Relaxed structures: P-3m1 CaO2H2(0001) on F-43m CdTe(111)B

7 cells of CaO2H2(0001) on 4 of CdTe(111)B, with [1-540] along [10-1]; the film is strained by −2.4% and −2.4% in the plane and +1.6% along its normal. The learned potential PET-MAD placed the film on the substrate, for up to three pairs of terminations. DFT then relaxed up to 6 Å on each side of the interface, with the rest of the substrate held and the rest of the film rigid, and the same atoms of each slab alone.

The interface (28 Ca, 24 Cd, 56 H, 56 O and 24 Te atoms), relaxed in r2SCAN+rVV10:
188
Lattice="9.2304 0 0 4.6152 7.9938 0 0 0 53.76" pbc="T T F"
Te 2.317 1.34 6.915
Te 6.928 1.641 6.89
Cd 11.536 4.221 6.867
Te 4.873 5.19 6.885
Te 8.969 5.186 6.88
Cd 9.428 7.893 6.866
Cd 13.668 7.9 6.866
Cd 6.924 1.347 9.713
Cd 4.63 5.322 9.71
Cd 9.219 5.322 9.707
Cd 2.31 1.333 9.759
Te 4.615 2.665 10.682
Te 9.23 2.665 10.682
Te 6.923 6.662 10.682
Te 11.538 6.662 10.682
Cd 4.615 2.665 13.508
Cd 9.23 2.665 13.508
Cd 6.923 6.662 13.508
Cd 11.538 6.662 13.508
Te 0 0 14.45
Te 4.615 0 14.45
Te 2.308 3.997 14.45
Te 6.923 3.997 14.45
Cd 0 0 17.276
Cd 4.615 0 17.276
Cd 2.308 3.997 17.276
Cd 6.923 3.997 17.276
Te 2.308 1.332 18.218
Te 6.923 1.332 18.218
Te 4.615 5.329 18.218
Te 9.23 5.329 18.218
Cd 2.308 1.332 21.044
Cd 6.923 1.332 21.044
Cd 4.615 5.329 21.044
Cd 9.23 5.329 21.044
Te 4.606 2.663 21.862
Te 9.233 2.659 21.968
Te 11.537 6.66 21.985
Te 6.922 6.668 22.066
Cd 4.424 2.721 24.61
Cd 9.287 2.641 24.788
Cd 11.572 6.619 24.804
Cd 6.813 6.905 24.91
Te 6.874 4.023 25.543
Te 4.682 0.101 25.798
Te 11.514 3.989 25.887
Te 9.113 0.066 25.965
Cd 6.018 2.188 27.456
H 3.703 2.973 28.135
H 7.232 0.134 28.222
H 10.031 1.59 28.184
H 7.583 4.142 28.18
H 10.82 5.006 28.231
H 4.731 6.306 28.173
H 8.185 7.343 28.164
O 4.256 2.74 28.902
O 6.805 0.602 28.958
O 10.099 1.667 29.144
O 7.399 3.826 29.076
O 4.726 6.205 29.133
O 8.076 7.279 29.123
O 10.741 5.093 29.192
Ca 4.767 0.815 30.21
Ca 5.449 4.334 30.223
Ca 6.111 7.716 30.204
Ca 8.154 2.022 30.306
Ca 2.174 3.162 30.254
Ca 8.751 5.417 30.264
Ca 12.043 6.578 30.332
O 6.09 2.375 31.341
O 2.843 1.257 31.41
O 6.771 5.818 31.44
O 8.759 0.106 31.469
O 9.449 3.53 31.474
O 3.5 4.667 31.451
O 10.054 6.974 31.45
H 6.049 2.365 32.304
H 8.815 0.166 32.429
H 2.888 1.181 32.369
H 9.502 3.577 32.434
H 3.534 4.627 32.413
H 6.693 5.731 32.395
H 9.991 7.055 32.408
H 6.821 0.461 32.949
H 4.104 2.741 32.949
H 7.488 3.875 32.95
H 4.773 6.236 32.95
H 10.133 1.66 32.95
H 10.759 5.121 32.951
H 8.009 7.228 32.957
O 6.781 0.479 33.911
O 10.078 1.621 33.911
O 4.144 2.763 33.911
O 7.441 3.905 33.911
O 10.737 5.046 33.911
O 4.803 6.188 33.911
O 8.1 7.33 33.911
Ca 4.804 0.859 35.094
Ca 8.1 2.001 35.094
Ca 2.167 3.143 35.094
Ca 5.463 4.285 35.094
Ca 8.76 5.427 35.094
Ca 12.056 6.569 35.094
Ca 6.122 7.711 35.094
O 8.758 0.098 36.278
O 2.824 1.24 36.278
O 6.121 2.382 36.278
O 9.417 3.524 36.278
O 3.483 4.666 36.278
O 6.78 5.808 36.278
O 10.077 6.95 36.278
H 8.761 0.097 37.245
H 2.827 1.239 37.245
H 6.124 2.381 37.245
H 9.42 3.523 37.245
H 3.486 4.665 37.245
H 6.783 5.807 37.245
H 10.079 6.949 37.245
H 6.784 0.479 37.747
H 10.081 1.621 37.747
H 4.147 2.763 37.747
H 7.444 3.905 37.747
H 10.74 5.047 37.747
H 4.806 6.189 37.747
H 8.103 7.331 37.747
O 6.781 0.479 38.714
O 10.078 1.621 38.714
O 4.144 2.763 38.714
O 7.441 3.905 38.714
O 10.737 5.046 38.714
O 4.803 6.188 38.714
O 8.1 7.33 38.714
Ca 4.804 0.859 39.897
Ca 8.1 2.001 39.897
Ca 2.167 3.143 39.897
Ca 5.463 4.285 39.897
Ca 8.76 5.427 39.897
Ca 12.056 6.569 39.897
Ca 6.122 7.711 39.897
O 8.758 0.098 41.081
O 2.824 1.24 41.081
O 6.121 2.382 41.081
O 9.417 3.524 41.081
O 3.483 4.666 41.081
O 6.78 5.808 41.081
O 10.077 6.95 41.081
H 8.762 0.097 42.042
H 2.828 1.239 42.042
H 6.125 2.381 42.042
H 9.422 3.523 42.042
H 3.488 4.665 42.042
H 6.784 5.807 42.042
H 10.081 6.949 42.042
H 6.791 0.475 42.616
H 10.088 1.617 42.616
H 4.154 2.759 42.616
H 7.45 3.901 42.616
H 10.747 5.043 42.616
H 4.813 6.185 42.616
H 8.11 7.327 42.616
O 6.791 0.478 43.578
O 10.087 1.62 43.578
O 4.153 2.762 43.578
O 7.45 3.904 43.578
O 10.747 5.046 43.578
O 4.813 6.188 43.578
O 8.109 7.33 43.578
Ca 4.813 0.858 44.762
Ca 8.11 2 44.762
Ca 2.176 3.142 44.762
Ca 5.473 4.284 44.762
Ca 8.769 5.426 44.762
Ca 12.066 6.568 44.762
Ca 6.132 7.71 44.762
O 8.766 0.097 45.929
O 2.833 1.239 45.929
O 6.129 2.381 45.929
O 9.426 3.523 45.929
O 3.492 4.665 45.929
O 6.788 5.807 45.929
O 10.085 6.949 45.929
H 8.779 0.091 46.886
H 2.845 1.233 46.886
H 6.142 2.375 46.886
H 9.439 3.517 46.886
H 3.505 4.659 46.886
H 6.801 5.8 46.886
H 10.098 6.942 46.886

The strained slab of P-3m1 CaO2H2(0001) alone (28 Ca, 56 H and 56 O atoms), relaxed in r2SCAN+rVV10:
140
Lattice="9.2304 0 0 4.6152 7.9938 0 0 0 32" pbc="T T F"
H 6.787 0.479 6.619
H 10.084 1.621 6.619
H 4.15 2.764 6.619
H 7.447 3.905 6.619
H 10.743 5.047 6.619
H 4.809 6.189 6.619
H 8.106 7.331 6.619
O 6.784 0.481 7.577
O 10.08 1.623 7.577
O 4.146 2.765 7.577
O 7.443 3.907 7.577
O 10.74 5.049 7.577
O 4.806 6.191 7.577
O 8.102 7.333 7.577
Ca 4.806 0.862 8.745
Ca 8.103 2.004 8.745
Ca 2.169 3.146 8.745
Ca 5.465 4.288 8.745
Ca 8.762 5.43 8.745
Ca 12.059 6.572 8.745
Ca 6.125 7.714 8.745
O 8.762 0.101 9.922
O 2.828 1.243 9.922
O 6.124 2.385 9.922
O 9.421 3.527 9.922
O 3.487 4.669 9.922
O 6.784 5.811 9.922
O 10.08 6.952 9.922
H 8.763 0.1 10.886
H 2.829 1.242 10.886
H 6.126 2.384 10.886
H 9.422 3.526 10.886
H 3.488 4.668 10.886
H 6.785 5.809 10.886
H 10.081 6.951 10.886
H 6.785 0.478 11.451
H 10.082 1.62 11.451
H 4.148 2.762 11.451
H 7.445 3.904 11.451
H 10.741 5.046 11.451
H 4.807 6.188 11.451
H 8.104 7.33 11.451
O 6.784 0.478 12.414
O 10.081 1.62 12.414
O 4.147 2.762 12.414
O 7.443 3.904 12.414
O 10.74 5.046 12.414
O 4.806 6.188 12.414
O 8.103 7.33 12.414
Ca 4.806 0.859 13.597
Ca 8.103 2.001 13.597
Ca 2.169 3.143 13.597
Ca 5.466 4.285 13.597
Ca 8.762 5.427 13.597
Ca 12.059 6.569 13.597
Ca 6.125 7.711 13.597
O 8.761 0.097 14.781
O 2.827 1.239 14.781
O 6.123 2.381 14.781
O 9.42 3.523 14.781
O 3.486 4.665 14.781
O 6.783 5.807 14.781
O 10.079 6.949 14.781
H 8.764 0.096 15.748
H 2.83 1.238 15.748
H 6.126 2.38 15.748
H 9.423 3.522 15.748
H 3.489 4.664 15.748
H 6.785 5.806 15.748
H 10.082 6.948 15.748
H 6.787 0.479 16.25
H 10.084 1.621 16.25
H 4.15 2.763 16.25
H 7.446 3.905 16.25
H 10.743 5.047 16.25
H 4.809 6.189 16.25
H 8.106 7.331 16.25
O 6.784 0.478 17.217
O 10.081 1.62 17.217
O 4.147 2.762 17.217
O 7.443 3.904 17.217
O 10.74 5.046 17.217
O 4.806 6.188 17.217
O 8.103 7.33 17.217
Ca 4.806 0.859 18.4
Ca 8.103 2.001 18.4
Ca 2.169 3.143 18.4
Ca 5.466 4.285 18.4
Ca 8.762 5.427 18.4
Ca 12.059 6.569 18.4
Ca 6.125 7.711 18.4
O 8.761 0.097 19.584
O 2.827 1.239 19.584
O 6.123 2.381 19.584
O 9.42 3.523 19.584
O 3.486 4.665 19.584
O 6.783 5.807 19.584
O 10.079 6.949 19.584
H 8.765 0.096 20.545
H 2.831 1.238 20.545
H 6.128 2.38 20.545
H 9.424 3.522 20.545
H 3.49 4.664 20.545
H 6.787 5.806 20.545
H 10.084 6.948 20.545
H 6.794 0.474 21.119
H 10.09 1.616 21.119
H 4.156 2.758 21.119
H 7.453 3.9 21.119
H 10.749 5.042 21.119
H 4.816 6.184 21.119
H 8.112 7.326 21.119
O 6.793 0.477 22.081
O 10.09 1.619 22.081
O 4.156 2.761 22.081
O 7.452 3.903 22.081
O 10.749 5.045 22.081
O 4.815 6.187 22.081
O 8.112 7.329 22.081
Ca 4.816 0.858 23.265
Ca 8.112 2 23.265
Ca 2.179 3.142 23.265
Ca 5.475 4.284 23.265
Ca 8.772 5.425 23.265
Ca 12.068 6.567 23.265
Ca 6.134 7.709 23.265
O 8.769 0.096 24.432
O 2.835 1.238 24.432
O 6.132 2.38 24.432
O 9.428 3.522 24.432
O 3.495 4.664 24.432
O 6.791 5.806 24.432
O 10.088 6.948 24.432
H 8.782 0.09 25.389
H 2.848 1.232 25.389
H 6.145 2.374 25.389
H 9.441 3.516 25.389
H 3.507 4.658 25.389
H 6.804 5.8 25.389
H 10.101 6.942 25.389

The interface (28 Ca, 24 Cd, 56 H, 56 O and 24 Te atoms), relaxed in r2SCAN+rVV10:
188
Lattice="9.2304 0 0 4.6152 7.9938 0 0 0 57.6" pbc="T T F"
Te 2.315 3.997 7.184
Cd 2.31 1.56 8.872
Cd 4.422 5.212 8.879
Cd 9.438 5.221 8.881
Te 6.926 6.665 9.536
Cd 6.931 1.343 9.988
Te 4.593 2.676 10.198
Te 9.264 2.684 10.196
Te 11.545 6.642 10.195
Cd 4.615 2.665 12.967
Cd 9.23 2.665 12.967
Cd 6.923 6.662 12.967
Cd 11.538 6.662 12.967
Te 0 0 13.91
Te 4.615 0 13.91
Te 2.308 3.997 13.91
Te 6.923 3.997 13.91
Cd 0 0 16.736
Cd 4.615 0 16.736
Cd 2.308 3.997 16.736
Cd 6.923 3.997 16.736
Te 2.308 1.332 17.678
Te 6.923 1.332 17.678
Te 4.615 5.329 17.678
Te 9.23 5.329 17.678
Cd 2.308 1.332 20.504
Cd 6.923 1.332 20.504
Cd 4.615 5.329 20.504
Cd 9.23 5.329 20.504
Te 4.615 2.665 21.446
Te 9.23 2.665 21.446
Te 6.923 6.662 21.446
Te 11.538 6.662 21.446
Cd 9.238 2.65 24.273
Cd 4.641 2.66 24.27
Cd 6.964 6.622 24.264
Cd 11.556 6.645 24.264
Te 2.319 3.964 25.233
Te 6.94 3.975 25.165
Te 4.661 7.968 25.206
Te 9.238 7.99 25.23
Cd 13.399 7.6 27.949
Cd 6.936 3.958 27.973
Cd 11.543 4.565 27.994
Cd 9.809 7.663 27.977
Te 7.028 1.368 29.135
Te 4.703 5.21 29.218
Te 9.153 5.268 29.183
H 3.1 0.063 31.611
H 9.518 2.519 31.609
H 3.679 3.62 31.636
H 6.977 4.727 31.643
H 4.215 6.892 31.639
H 6.385 1.214 31.705
H 10.235 5.87 31.682
O 3.022 0.128 32.563
O 9.583 2.452 32.563
O 3.659 3.565 32.593
O 6.967 4.711 32.601
O 10.272 5.872 32.64
O 4.293 6.988 32.59
O 6.304 1.276 32.658
Ca 1.023 0.524 33.682
Ca 4.321 1.661 33.755
Ca 7.621 2.809 33.784
Ca 10.915 3.949 33.761
Ca 4.979 5.09 33.763
Ca 8.282 6.236 33.785
Ca 11.579 7.374 33.821
O 8.312 0.909 34.943
O 2.331 2.03 34.908
O 5.634 3.191 34.944
O 6.289 6.634 34.917
O 8.944 4.328 34.955
O 12.241 5.457 34.964
O 9.584 7.759 34.969
H 8.414 0.896 35.901
H 2.302 1.976 35.87
H 5.634 3.173 35.907
H 8.937 4.36 35.918
H 12.229 5.386 35.924
H 6.249 6.67 35.879
H 9.598 7.811 35.931
H 3.024 0.105 36.456
H 6.381 1.276 36.459
H 9.598 2.47 36.457
H 3.663 3.509 36.457
H 6.942 4.717 36.456
H 10.26 5.878 36.456
H 4.276 6.939 36.458
O 3.008 0.132 37.419
O 6.305 1.274 37.419
O 9.602 2.416 37.419
O 3.668 3.558 37.419
O 6.964 4.7 37.419
O 10.261 5.842 37.419
O 4.327 6.984 37.419
Ca 1.031 0.513 38.602
Ca 4.327 1.655 38.602
Ca 7.624 2.797 38.602
Ca 10.921 3.939 38.602
Ca 4.987 5.081 38.602
Ca 8.283 6.223 38.602
Ca 11.58 7.365 38.602
O 8.281 0.894 39.785
O 2.348 2.036 39.785
O 5.644 3.177 39.785
O 8.941 4.319 39.785
O 12.237 5.462 39.785
O 6.304 6.604 39.785
O 9.6 7.745 39.785
H 8.284 0.893 40.752
H 2.351 2.035 40.752
H 5.647 3.177 40.752
H 8.944 4.319 40.752
H 12.24 5.461 40.752
H 6.306 6.603 40.752
H 9.603 7.745 40.752
H 3.011 0.133 41.255
H 6.308 1.275 41.255
H 9.604 2.417 41.255
H 3.671 3.559 41.255
H 6.967 4.701 41.255
H 10.264 5.843 41.255
H 4.33 6.985 41.255
O 3.008 0.132 42.222
O 6.305 1.274 42.222
O 9.602 2.416 42.222
O 3.668 3.558 42.222
O 6.964 4.7 42.222
O 10.261 5.842 42.222
O 4.327 6.984 42.222
Ca 1.031 0.513 43.405
Ca 4.327 1.655 43.405
Ca 7.624 2.797 43.405
Ca 10.921 3.939 43.405
Ca 4.987 5.081 43.405
Ca 8.283 6.223 43.405
Ca 11.58 7.365 43.405
O 8.281 0.894 44.588
O 2.348 2.036 44.588
O 5.644 3.177 44.588
O 8.941 4.319 44.588
O 12.237 5.462 44.588
O 6.304 6.604 44.588
O 9.6 7.745 44.588
H 8.286 0.892 45.55
H 2.352 2.034 45.55
H 5.649 3.176 45.55
H 8.945 4.318 45.55
H 12.242 5.46 45.55
H 6.308 6.602 45.55
H 9.605 7.744 45.55
H 3.018 0.129 46.124
H 6.315 1.271 46.124
H 9.611 2.413 46.124
H 3.677 3.555 46.124
H 6.974 4.697 46.124
H 10.27 5.838 46.124
H 4.337 6.981 46.124
O 3.018 0.132 47.085
O 6.314 1.274 47.085
O 9.611 2.416 47.085
O 3.677 3.558 47.085
O 6.973 4.7 47.085
O 10.27 5.842 47.085
O 4.336 6.984 47.085
Ca 1.04 0.512 48.27
Ca 4.337 1.654 48.27
Ca 7.633 2.796 48.27
Ca 10.93 3.938 48.27
Ca 4.996 5.08 48.27
Ca 8.293 6.222 48.27
Ca 11.589 7.364 48.27
O 8.29 0.893 49.436
O 2.356 2.035 49.436
O 5.653 3.177 49.436
O 8.949 4.319 49.436
O 12.246 5.46 49.436
O 6.312 6.603 49.436
O 9.609 7.744 49.436
H 8.303 0.886 50.393
H 2.369 2.028 50.393
H 5.666 3.17 50.393
H 8.962 4.312 50.393
H 12.259 5.454 50.393
H 6.325 6.596 50.393
H 9.622 7.738 50.393
